Relaxed surfaces of NaCuSiS3 (Cc)

Miller indices refer to the conventional cell with roughly a = 11.9 Å, b = 6.8 Å, c = 6.1 Å, beta = 90.5°. A slab's termination, or an adsorbate's site, needn't be the most stable one. Unless it was free, the lattice is the bulk crystal's, which may come from another functional.

A (100) slab (4 Cu, 4 Na, 12 S and 4 Si atoms), relaxed in r2SCAN with the first 10 atoms held:
24
Lattice="6.0464 0 0 0 6.9021 0 0 0 24.4112" pbc="T T F"
S 5.141 0.881 9.708
S 2.118 6.021 9.708
S 2.346 2.382 10.876
S 5.369 4.52 10.876
Cu 0.108 2.393 11.142
Cu 3.132 4.509 11.142
Na 2.728 1.143 13.27
S 5.538 1.621 13.271
S 2.515 5.281 13.271
Na 5.751 5.759 13.27
S 2.687 1.77 7.359
S 5.71 5.133 7.359
Na 5.874 2.291 7.458
Na 2.851 4.611 7.458
Si 2.958 1.128 9.308
Si 5.981 5.774 9.308
Si 5.909 2.328 15.198
Si 2.886 4.574 15.198
S 2.038 2.59 15.586
S 5.061 4.312 15.586
Cu 3.196 0.871 16.356
Cu 0.173 6.031 16.356
S 5.335 1.111 16.809
S 2.312 5.791 16.809

A (010) slab (6 Cu, 6 Na, 18 S and 6 Si atoms), relaxed in r2SCAN with the first 12 atoms held:
36
Lattice="6.0464 0 0 0.1688 11.7194 0 0 0 23.4111" pbc="T T F"
S 5.225 5.514 10.861
Cu 3.3 9.939 11.038
S 5.538 10.205 11.049
Na 2.813 1.952 11.123
Si 3.044 5.892 11.091
S 5.622 1.95 11.601
S 2.683 7.81 11.81
Si 5.983 0.032 12.32
Na 5.92 7.811 12.288
Cu 0.193 4.08 12.373
S 2.43 4.345 12.362
S 2.286 11.373 12.55
S 5.33 11.395 7.277
S 5.512 4.354 7.512
Na 3.004 7.796 7.626
S 5.781 7.789 8.073
Si 3.518 11.685 8.12
Cu 3.488 3.84 8.21
S 2.538 1.851 8.37
Na 5.884 1.915 8.771
Si 6.043 5.877 8.829
Cu 6.189 9.958 8.859
S 2.427 10.131 8.909
S 2.229 5.526 9.09
S 5.337 11.386 14.321
S 5.365 4.272 14.502
Si 2.935 0.017 14.582
Cu 3.081 4.099 14.552
Na 2.945 7.775 14.64
S 5.646 7.71 15.041
Cu 0.55 9.7 15.201
S 2.673 1.929 15.338
Si 0.41 5.825 15.291
Na 5.943 1.936 15.785
S 2.573 10.214 15.899
S 2.222 5.535 16.134

A (20-1) slab (6 Cu, 6 Na, 18 S and 6 Si atoms), relaxed in r2SCAN with the first 15 atoms held:
36
Lattice="6.9021 0 0 -3.4511 8.4807 0 0 0 27.5943" pbc="T T F"
S 5.281 0.883 11.588
Na 1.143 0.728 11.734
S 1.069 5.646 11.829
Cu -1.058 5.261 12.563
S 2.57 2.818 12.915
Si 4.562 1.948 13.224
S -1.83 7.179 13.677
Na 2.308 7.023 13.823
S -1.069 3.46 13.918
Cu 1.058 3.076 14.652
S 4.332 0.632 15.004
Si -1.111 8.243 15.313
S 1.83 4.993 15.765
Na 4.594 4.838 15.912
S 1.069 1.275 16.007
S -1.775 4.976 7.518
Na 0.851 5.683 7.81
S 2.77 7.443 8.645
Si -2.396 6.313 8.952
Cu 2.162 1.234 9.196
Na 5.577 2.874 9.378
S 1.613 3.269 9.406
S -0.838 7.684 9.598
Cu 1.335 7.348 10.385
S 4.358 5.009 10.856
Si 2.394 4.193 11.15
Cu 5.89 0.713 16.683
S -0.819 7.008 17.171
Si 1.161 6.037 17.448
S 5.076 2.752 17.729
Na 2.311 2.802 17.916
S 2.444 7.529 18.189
Cu -2.521 6.379 18.499
Si -1.322 4.278 18.985
S 0.742 4.777 19.206
S 4.27 5.093 20.303

A (11-1) slab (6 Cu, 6 Na, 18 S and 6 Si atoms), relaxed in r2SCAN with the first 12 atoms held:
36
Lattice="6.8009 0 0 -3.3736 8.5119 0 0 0 26.9854" pbc="T T F"
Na -3 7.777 11.634
S 3.942 2.068 12.16
Cu -0.869 3.213 12.475
S 2.402 5.947 13.177
S 0.582 1.565 13.305
Cu 0.168 6.659 13.292
Si 2.596 1.594 13.828
S -1.13 4.899 13.947
Si 3.685 5.104 14.581
S -0.083 8.359 14.75
Na 5.977 0.041 15.146
S 3.011 3.162 15.351
S 0.498 6.238 7.812
Na 4.855 3.129 8.198
Cu 2.37 6.975 8.741
S 2.549 1.688 8.964
S 4.095 5.65 9.08
Si -0.639 5.868 9.471
S 5.728 0.525 9.622
Cu 0.514 2.069 9.733
Si 3.748 0.743 10.359
S -0.075 4.07 10.521
Na 2.618 4.209 10.849
S -0.341 7.368 11.151
Na 0.358 3.63 15.692
S 3.917 6.352 16.416
Cu -1.031 7.667 16.82
S -0.673 1.741 17.4
S 0.58 5.886 17.41
Cu 3.015 2.648 17.514
Si 2.544 5.9 18.104
Si 0.621 0.396 18.224
S 2.643 0.663 18.474
Na -0.915 4.196 18.979
S 3.098 4.166 19.122
S 3.158 7.475 19.492
